Relaxed structures: Fm-3m Al(110) on Pbcn CaNb2O6(100)

8 cells of Al(110) on 3 of CaNb2O6(100), with [1-10] along [010]; the film is strained by +2.0% and −1.8% in the plane and +0.4% along its normal. The learned potential PET-MAD placed the film on the substrate, for up to three pairs of terminations. DFT then relaxed up to 6 Å on each side of the interface, with the rest of the substrate held and the rest of the film rigid, and the same atoms of each slab alone.

The interface (Al72Ca18Nb36O108), relaxed in r2SCAN+rVV10:
234
Lattice="0 5.7365 0 -15.6189 0 0 0 0 50.4" pbc="T T F"
Ca -11.64 4.185 7.509
Ca -6.434 4.185 7.509
Ca -1.227 4.185 7.509
O -12.452 2.338 8.294
O -7.246 2.338 8.294
O -2.04 2.338 8.294
O -15.035 3.453 8.431
O -9.829 3.453 8.431
O -4.622 3.453 8.431
O -10.555 0.3 8.499
O -5.349 0.3 8.499
O -0.143 0.3 8.499
O -13.069 5.35 8.597
O -7.862 5.35 8.597
O -2.656 5.35 8.597
Nb -11.971 1.117 9.487
Nb -6.765 1.117 9.487
Nb -1.558 1.117 9.487
Nb -14.569 4.713 9.598
Nb -9.363 4.713 9.598
Nb -4.157 4.713 9.598
O -13.682 0.835 10.681
O -8.476 0.835 10.681
O -3.269 0.835 10.681
O -11.066 4.96 10.731
O -5.86 4.96 10.731
O -0.654 4.96 10.731
O -11.067 2.091 10.907
O -5.861 2.091 10.907
O -0.654 2.091 10.907
O -13.665 3.67 10.954
O -8.458 3.67 10.954
O -3.252 3.67 10.954
Nb -14.582 1.801 12.097
Nb -9.375 1.801 12.097
Nb -4.169 1.801 12.097
Nb -11.973 3.944 12.101
Nb -6.767 3.944 12.101
Nb -1.561 3.944 12.101
O -13.075 2.479 13.089
O -7.869 2.479 13.089
O -2.663 2.479 13.089
O -10.472 3.258 13.089
O -5.266 3.258 13.089
O -0.059 3.258 13.089
O -15.129 0.541 13.241
O -9.922 0.541 13.241
O -4.716 0.541 13.241
O -12.525 5.195 13.241
O -7.319 5.195 13.241
O -2.113 5.195 13.241
Ca -11.714 1.287 14.57
Ca -6.508 1.287 14.57
Ca -1.302 1.287 14.57
Ca -14.317 4.449 14.57
Ca -9.111 4.449 14.57
Ca -3.905 4.449 14.57
O -13.506 0.541 15.898
O -8.3 0.541 15.898
O -3.093 0.541 15.898
O -10.903 5.195 15.898
O -5.697 5.195 15.898
O -0.49 5.195 15.898
O -15.559 2.479 16.051
O -10.353 2.479 16.051
O -5.147 2.479 16.051
O -12.956 3.258 16.051
O -7.75 3.258 16.051
O -2.544 3.258 16.051
Nb -14.057 1.794 17.042
Nb -8.851 1.794 17.042
Nb -3.645 1.794 17.042
Nb -11.454 3.942 17.042
Nb -6.248 3.942 17.042
Nb -1.041 3.942 17.042
O -12.369 2.077 18.206
O -7.163 2.077 18.206
O -1.957 2.077 18.206
O -14.972 3.659 18.206
O -9.766 3.659 18.206
O -4.56 3.659 18.206
O -14.972 0.791 18.424
O -9.766 0.791 18.424
O -4.56 0.791 18.424
O -12.369 4.945 18.424
O -7.163 4.945 18.424
O -1.957 4.945 18.424
Nb -11.454 1.074 19.588
Nb -6.248 1.074 19.588
Nb -1.041 1.074 19.588
Nb -14.057 4.662 19.588
Nb -8.851 4.662 19.588
Nb -3.645 4.662 19.588
O -12.956 0.39 20.579
O -7.75 0.39 20.579
O -2.544 0.39 20.579
O -15.559 5.347 20.579
O -10.353 5.347 20.579
O -5.147 5.347 20.579
O -10.903 2.327 20.731
O -5.697 2.327 20.731
O -0.49 2.327 20.731
O -13.506 3.41 20.731
O -8.3 3.41 20.731
O -3.093 3.41 20.731
Ca -14.317 1.581 22.06
Ca -9.111 1.581 22.06
Ca -3.905 1.581 22.06
Ca -11.714 4.156 22.06
Ca -6.508 4.156 22.06
Ca -1.302 4.156 22.06
O -12.525 2.327 23.389
O -7.319 2.327 23.389
O -2.113 2.327 23.389
O -15.129 3.41 23.389
O -9.922 3.41 23.389
O -4.716 3.41 23.389
O -10.472 0.39 23.541
O -5.266 0.39 23.541
O -0.059 0.39 23.541
O -13.075 5.347 23.541
O -7.869 5.347 23.541
O -2.663 5.347 23.541
Nb -11.984 1.064 24.532
Nb -6.777 1.07 24.536
Nb -1.569 1.067 24.535
Nb -14.582 4.656 24.533
Nb -9.367 4.659 24.527
Nb -4.169 4.664 24.529
O -13.664 0.769 25.741
O -8.459 0.77 25.74
O -3.264 0.796 25.708
O -11.044 4.928 25.668
O -5.855 4.945 25.686
O -0.634 4.914 25.672
O -11.06 2.03 25.938
O -5.872 2.066 25.916
O -13.661 3.638 25.901
O -8.474 3.639 25.911
O -3.252 3.668 25.904
O -0.647 2.011 25.958
Nb -11.951 3.863 26.996
Nb -6.789 3.918 27.039
Nb -1.529 3.87 27.044
Nb -4.186 1.78 27.111
Nb -14.582 1.716 27.178
Nb -9.374 1.732 27.171
O -5.304 3.249 28.027
O -13.129 2.532 28.116
O -7.957 2.562 28.149
O -2.754 2.579 28.112
O -10.489 3.209 28.056
O -0.036 3.226 28.068
O -1.989 5.186 28.143
O -12.373 5.15 28.161
O -7.266 5.179 28.209
O -4.716 0.573 28.292
O -15.045 0.514 28.412
O -9.894 0.542 28.387
Ca -3.852 4.473 28.993
Ca -14.146 4.381 29.102
Ca -9.087 4.41 29.134
Al -11.428 0.18 31.36
Al -11.431 3.006 31.432
Al -7.309 0.159 31.52
Al -7.322 2.969 31.542
Al -15.486 0.228 31.574
Al -15.487 3.014 31.658
Al -3.53 0.208 31.767
Al -3.519 2.978 31.768
Al -13.373 1.588 32.836
Al -9.421 1.575 32.782
Al -13.38 4.475 32.803
Al -9.418 4.455 32.757
Al -5.519 1.581 33.048
Al -5.51 4.447 33.01
Al -1.631 1.59 33.132
Al -1.637 4.477 33.097
Al -11.383 0.147 34.266
Al -11.384 3.028 34.275
Al -7.529 0.141 34.365
Al -15.246 0.155 34.421
Al -15.246 3.035 34.431
Al -7.532 3.02 34.368
Al -3.596 0.149 34.517
Al -3.591 3.027 34.514
Al -13.296 1.589 35.804
Al -9.469 1.584 35.789
Al -13.292 4.456 35.8
Al -9.471 4.453 35.789
Al -5.573 1.586 35.864
Al -1.606 1.589 35.894
Al -5.576 4.452 35.856
Al -1.604 4.455 35.884
Al -15.295 0.152 37.314
Al -11.39 0.152 37.314
Al -7.486 0.152 37.314
Al -3.581 0.152 37.314
Al -15.295 3.02 37.314
Al -11.39 3.02 37.314
Al -7.486 3.02 37.314
Al -3.581 3.02 37.314
Al -13.344 1.582 38.749
Al -9.44 1.582 38.749
Al -5.535 1.582 38.749
Al -1.63 1.582 38.749
Al -13.344 4.451 38.749
Al -9.44 4.451 38.749
Al -5.535 4.451 38.749
Al -1.63 4.451 38.749
Al -15.295 0.145 40.128
Al -11.39 0.145 40.128
Al -7.485 0.145 40.128
Al -3.58 0.145 40.128
Al -15.295 3.014 40.128
Al -11.39 3.014 40.128
Al -7.485 3.014 40.128
Al -3.58 3.014 40.128
Al -13.343 1.574 41.598
Al -9.438 1.574 41.598
Al -5.533 1.574 41.598
Al -1.628 1.574 41.598
Al -13.343 4.442 41.598
Al -9.438 4.442 41.598
Al -5.533 4.442 41.598
Al -1.628 4.442 41.598
Al -15.294 0.138 42.924
Al -11.389 0.138 42.924
Al -7.485 0.138 42.924
Al -3.58 0.138 42.924
Al -15.294 3.006 42.924
Al -11.389 3.006 42.924
Al -7.485 3.006 42.924
Al -3.58 3.006 42.924

The strained slab of Fm-3m Al(110) alone (Al72), relaxed in r2SCAN+rVV10:
72
Lattice="0 5.7365 0 -15.6189 0 0 0 0 25.6" pbc="T T F"
Al -15.289 0.142 7.087
Al -11.384 0.142 7.087
Al -7.479 0.142 7.087
Al -3.575 0.142 7.087
Al -15.289 3.011 7.087
Al -11.384 3.011 7.087
Al -7.479 3.011 7.087
Al -3.575 3.011 7.087
Al -13.337 1.577 8.451
Al -9.432 1.577 8.451
Al -5.527 1.577 8.451
Al -1.622 1.577 8.451
Al -13.337 4.445 8.451
Al -9.432 4.445 8.451
Al -5.527 4.445 8.451
Al -1.622 4.445 8.451
Al -15.289 0.143 9.902
Al -11.384 0.143 9.902
Al -7.479 0.143 9.902
Al -3.575 0.143 9.902
Al -15.289 3.011 9.902
Al -11.384 3.011 9.902
Al -7.479 3.011 9.902
Al -3.575 3.011 9.902
Al -13.336 1.578 11.329
Al -9.432 1.578 11.329
Al -5.527 1.578 11.329
Al -1.622 1.578 11.329
Al -13.336 4.446 11.329
Al -9.432 4.446 11.329
Al -5.527 4.446 11.329
Al -1.622 4.446 11.329
Al -15.289 0.145 12.794
Al -11.384 0.145 12.794
Al -7.479 0.145 12.794
Al -3.574 0.145 12.794
Al -15.289 3.013 12.794
Al -11.384 3.013 12.794
Al -7.479 3.013 12.794
Al -3.574 3.013 12.794
Al -13.338 1.576 14.229
Al -9.433 1.576 14.229
Al -5.528 1.576 14.229
Al -1.624 1.576 14.229
Al -13.338 4.444 14.229
Al -9.433 4.444 14.229
Al -5.528 4.444 14.229
Al -1.624 4.444 14.229
Al -15.288 0.139 15.608
Al -11.383 0.139 15.608
Al -7.479 0.139 15.608
Al -3.574 0.139 15.608
Al -15.288 3.007 15.608
Al -11.383 3.007 15.608
Al -7.479 3.007 15.608
Al -3.574 3.007 15.608
Al -13.336 1.567 17.078
Al -9.431 1.567 17.078
Al -5.527 1.567 17.078
Al -1.622 1.567 17.078
Al -13.336 4.435 17.078
Al -9.431 4.435 17.078
Al -5.527 4.435 17.078
Al -1.622 4.435 17.078
Al -15.288 0.131 18.404
Al -11.383 0.131 18.404
Al -7.478 0.131 18.404
Al -3.573 0.131 18.404
Al -15.288 3 18.404
Al -11.383 3 18.404
Al -7.478 3 18.404
Al -3.573 3 18.404
